Relaxed structures from a DFT study of CNH adsorbed on Hf/N-terminated HfN(100)

They can include metastable forms and reference structures, such as a clean host or a free molecule. Learned potentials proposed many of the starting structures, and made any amorphous part.

A slab (CHHf40N41), relaxed in rev-vdW-DF2 with the first 40 atoms held:
83
Lattice="10.1277 0 0 0 10.1277 0 0 0 25" pbc="T T F"
N 0.01 0 6
Hf 5.074 0 6
N 3.048 1.013 6
Hf 8.112 1.013 6
Hf 1.023 2.026 6
N 6.087 2.026 6
Hf 4.061 3.038 6
N 9.125 3.038 6
N 2.035 4.051 6
Hf 7.099 4.051 6
Hf 0.01 5.064 6
N 5.074 5.064 6
Hf 3.048 6.077 6
N 8.112 6.077 6
N 1.023 7.089 6
Hf 6.087 7.089 6
N 4.061 8.102 6
Hf 9.125 8.102 6
Hf 2.035 9.115 6
N 7.099 9.115 6
Hf 0.01 0 8.265
N 5.074 0 8.265
Hf 3.048 1.013 8.265
N 8.112 1.013 8.265
N 1.023 2.026 8.265
Hf 6.087 2.026 8.265
N 4.061 3.038 8.265
Hf 9.125 3.038 8.265
Hf 2.035 4.051 8.265
N 7.099 4.051 8.265
N 0.01 5.064 8.265
Hf 5.074 5.064 8.265
N 3.048 6.077 8.265
Hf 8.112 6.077 8.265
Hf 1.023 7.089 8.265
N 6.087 7.089 8.265
Hf 4.061 8.102 8.265
N 9.125 8.102 8.265
N 2.035 9.115 8.265
Hf 7.099 9.115 8.265
N 0.024 0.007 10.546
Hf 5.08 0.002 10.512
Hf 8.127 1.011 10.524
Hf 1.039 2.049 10.53
Hf 4.048 3.074 10.529
Hf 7.074 4.065 10.533
Hf 0.029 5.051 10.534
Hf 3.055 6.04 10.528
Hf 6.066 7.062 10.53
Hf 9.111 8.102 10.529
Hf 2.03 9.116 10.515
N 7.085 9.105 10.548
N 3.051 1.017 10.569
N 6.09 2.025 10.559
N 9.117 3.039 10.569
N 2.03 4.052 10.575
N 5.079 5.064 10.588
N 8.115 6.076 10.571
N 1.02 7.088 10.568
N 4.057 8.101 10.559
Hf 3.044 1.005 12.71
Hf 6.104 2.007 12.702
N 4.118 2.924 12.731
Hf 9.142 3.029 12.716
Hf 8.091 6.082 12.716
N 3.021 6.201 12.729
Hf 1.007 7.107 12.711
Hf 4.066 8.116 12.7
Hf 7.117 9.123 12.699
Hf 10.121 10.118 12.699
N 1.021 2.026 12.828
N 7.101 4.051 12.825
N 10.121 5.061 12.83
N 6.077 7.085 12.823
N 2.035 9.119 12.843
N 5.076 10.126 12.838
N 8.121 1.02 12.859
Hf 2.104 4.077 12.902
N 9.115 8.091 12.865
Hf 4.976 5.029 12.956
C 3.327 4.484 14.657
N 4.468 4.859 15.103
H 4.687 4.929 16.105

A slab (CHHf40N41), relaxed in rev-vdW-DF2 with the first 40 atoms held:
83
Lattice="10.1277 0 0 0 10.1277 0 0 0 25" pbc="T T F"
N 0.01 0 6
Hf 5.074 0 6
N 3.048 1.013 6
Hf 8.112 1.013 6
Hf 1.023 2.026 6
N 6.087 2.026 6
Hf 4.061 3.038 6
N 9.125 3.038 6
N 2.035 4.051 6
Hf 7.099 4.051 6
Hf 0.01 5.064 6
N 5.074 5.064 6
Hf 3.048 6.077 6
N 8.112 6.077 6
N 1.023 7.089 6
Hf 6.087 7.089 6
N 4.061 8.102 6
Hf 9.125 8.102 6
Hf 2.035 9.115 6
N 7.099 9.115 6
Hf 0.01 0 8.265
N 5.074 0 8.265
Hf 3.048 1.013 8.265
N 8.112 1.013 8.265
N 1.023 2.026 8.265
Hf 6.087 2.026 8.265
N 4.061 3.038 8.265
Hf 9.125 3.038 8.265
Hf 2.035 4.051 8.265
N 7.099 4.051 8.265
N 0.01 5.064 8.265
Hf 5.074 5.064 8.265
N 3.048 6.077 8.265
Hf 8.112 6.077 8.265
Hf 1.023 7.089 8.265
N 6.087 7.089 8.265
Hf 4.061 8.102 8.265
N 9.125 8.102 8.265
N 2.035 9.115 8.265
Hf 7.099 9.115 8.265
N 3.048 1.002 10.546
Hf 8.104 1.012 10.524
Hf 1.025 2.021 10.524
Hf 4.061 3.033 10.529
N 2.031 4.055 10.546
Hf 7.103 4.072 10.526
Hf 0.006 5.084 10.516
Hf 3.045 6.08 10.524
Hf 6.106 7.095 10.536
Hf 9.114 8.112 10.475
Hf 2.021 9.103 10.541
Hf 5.072 10.121 10.522
N 0.01 0.006 10.575
N 6.082 2.033 10.556
N 9.126 3.046 10.565
N 5.074 5.064 10.559
N 8.121 6.068 10.607
N 1.019 7.088 10.617
N 4.06 8.101 10.568
N 7.096 9.126 10.604
N 9.19 8.159 12.573
Hf 3.054 1.014 12.705
Hf 6.073 2.035 12.707
Hf 9.12 3.058 12.704
Hf 2.055 4.012 12.695
N 0.039 5 12.745
Hf 5.069 5.063 12.71
Hf 4.053 8.106 12.717
Hf 0.004 0.069 12.752
N 8.103 1.048 12.806
N 7.117 4.083 12.845
Hf 1.051 7.017 12.845
N 6.044 7.078 12.823
Hf 7.067 9.125 12.83
N 5.079 0.001 12.86
N 1.017 2.022 12.86
N 4.071 3.037 12.87
N 3.039 6.074 12.861
Hf 8.123 6.124 12.86
N 2.021 9.102 12.865
C 8.79 8.198 13.96
N 9.569 7.152 14.534
H 9.449 7.042 15.544

A slab (CHHf40N41), relaxed in rev-vdW-DF2 with the first 40 atoms held:
83
Lattice="10.1277 0 0 0 10.1277 0 0 0 25" pbc="T T F"
N 0.01 0 6
Hf 5.074 0 6
N 3.048 1.013 6
Hf 8.112 1.013 6
Hf 1.023 2.026 6
N 6.087 2.026 6
Hf 4.061 3.038 6
N 9.125 3.038 6
N 2.035 4.051 6
Hf 7.099 4.051 6
Hf 0.01 5.064 6
N 5.074 5.064 6
Hf 3.048 6.077 6
N 8.112 6.077 6
N 1.023 7.089 6
Hf 6.087 7.089 6
N 4.061 8.102 6
Hf 9.125 8.102 6
Hf 2.035 9.115 6
N 7.099 9.115 6
Hf 0.01 0 8.265
N 5.074 0 8.265
Hf 3.048 1.013 8.265
N 8.112 1.013 8.265
N 1.023 2.026 8.265
Hf 6.087 2.026 8.265
N 4.061 3.038 8.265
Hf 9.125 3.038 8.265
Hf 2.035 4.051 8.265
N 7.099 4.051 8.265
N 0.01 5.064 8.265
Hf 5.074 5.064 8.265
N 3.048 6.077 8.265
Hf 8.112 6.077 8.265
Hf 1.023 7.089 8.265
N 6.087 7.089 8.265
Hf 4.061 8.102 8.265
N 9.125 8.102 8.265
N 2.035 9.115 8.265
Hf 7.099 9.115 8.265
Hf 5.078 0.002 10.527
Hf 8.117 1.008 10.524
Hf 1.036 2.05 10.538
Hf 4.036 3.05 10.54
N 2.036 4.051 10.531
Hf 7.099 4.051 10.522
Hf 0.036 5.051 10.54
Hf 3.035 6.052 10.538
Hf 6.081 7.094 10.523
Hf 9.121 8.101 10.527
Hf 2.035 9.115 10.527
N 7.099 9.115 10.547
N 0.017 0.006 10.558
N 3.048 1.014 10.565
N 6.082 2.031 10.558
N 9.127 3.038 10.565
N 5.071 5.064 10.566
N 8.117 6.071 10.558
N 1.023 7.089 10.565
N 4.054 8.096 10.559
Hf 3.052 1.012 12.721
Hf 6.092 2.021 12.708
Hf 9.125 3.04 12.718
Hf 5.074 5.062 12.72
Hf 8.107 6.081 12.707
Hf 1.019 7.09 12.72
Hf 4.063 8.106 12.71
Hf 7.099 9.115 12.708
Hf 0.008 10.125 12.71
N 8.117 1.011 12.849
N 1.012 2.003 12.83
N 4.104 3.018 12.811
N 7.099 4.051 12.846
N 10.094 5.084 12.808
N 3.058 6.1 12.83
N 6.082 7.091 12.849
N 2.035 9.115 12.848
N 5.075 0.004 12.853
Hf 2.035 4.051 12.865
N 9.124 8.098 12.852
C 1.993 4.07 15.087
N 1.841 4.146 16.286
H 2.439 3.833 17.057
